Relaxed structures from a DFT study of a free-standing 1.73 nm diameter [111] nanowire of Ta (Im-3m); 37 atoms per repeat

They can include metastable forms, forms that only their symmetry keeps from distorting, and reference structures, such as a clean host or a free molecule. Many lattices were held, and may come from another functional.

A wire (37 Ta atoms), relaxed in PBEsol:
37
Lattice="2.8655 0 0 0 27.2 0 0 -13.6 23.5559" pbc="T F F"
Ta 0.992 5.465 4.952
Ta 1.873 8.135 4.952
Ta 0.057 2.917 5.053
Ta 2.808 10.683 5.053
Ta 0.992 1.555 7.209
Ta 1.921 4.161 7.207
Ta 0 6.8 7.175
Ta 0.944 9.439 7.207
Ta 1.873 12.045 7.209
Ta 1.873 0.221 9.521
Ta 0 2.814 9.477
Ta 0.948 5.472 9.478
Ta 1.918 8.128 9.478
Ta 0 10.786 9.477
Ta 0.992 13.379 9.521
Ta 2.808 -0.965 11.778
Ta 0.944 1.521 11.778
Ta 1.918 4.144 11.778
Ta 0 6.8 11.778
Ta 0.948 9.456 11.778
Ta 1.921 12.079 11.778
Ta 0.057 14.565 11.778
Ta 1.873 0.221 14.035
Ta 0.992 13.379 14.035
Ta 0 2.814 14.079
Ta 0.948 5.472 14.078
Ta 1.918 8.128 14.078
Ta 0 10.786 14.079
Ta 0.992 1.555 16.347
Ta 1.921 4.161 16.349
Ta 0.944 9.439 16.349
Ta 1.873 12.045 16.347
Ta 0 6.8 16.381
Ta 0.057 2.917 18.503
Ta 2.809 10.683 18.503
Ta 0.992 5.465 18.604
Ta 1.873 8.135 18.604

A wire (37 Ta atoms), relaxed in r2SCAN:
37
Lattice="2.8655 0 0 0 27.2 0 0 -13.6 23.5559" pbc="T F F"
Ta 1.003 5.454 4.882
Ta 1.863 8.146 4.882
Ta 0.079 2.879 4.987
Ta 2.786 10.721 4.987
Ta 0 6.8 7.125
Ta 1.002 1.502 7.164
Ta 1.93 4.132 7.158
Ta 0.936 9.468 7.158
Ta 1.863 12.098 7.164
Ta 1.863 0.156 9.496
Ta 0 2.77 9.451
Ta 0.948 5.457 9.452
Ta 1.917 8.143 9.452
Ta 0 10.83 9.451
Ta 1.003 13.444 9.496
Ta 2.786 -1.042 11.778
Ta 0.936 1.465 11.778
Ta 1.918 4.114 11.778
Ta 0 6.8 11.778
Ta 0.948 9.486 11.778
Ta 1.93 12.135 11.778
Ta 0.079 14.642 11.778
Ta 1.863 0.156 14.06
Ta 0 2.77 14.105
Ta 0.948 5.457 14.104
Ta 1.917 8.143 14.104
Ta 0 10.83 14.104
Ta 1.002 13.444 14.06
Ta 1.003 1.501 16.391
Ta 1.93 4.132 16.398
Ta 0 6.8 16.431
Ta 0.936 9.468 16.398
Ta 1.863 12.099 16.391
Ta 0.079 2.879 18.569
Ta 2.786 10.721 18.569
Ta 1.003 5.454 18.673
Ta 1.863 8.146 18.673
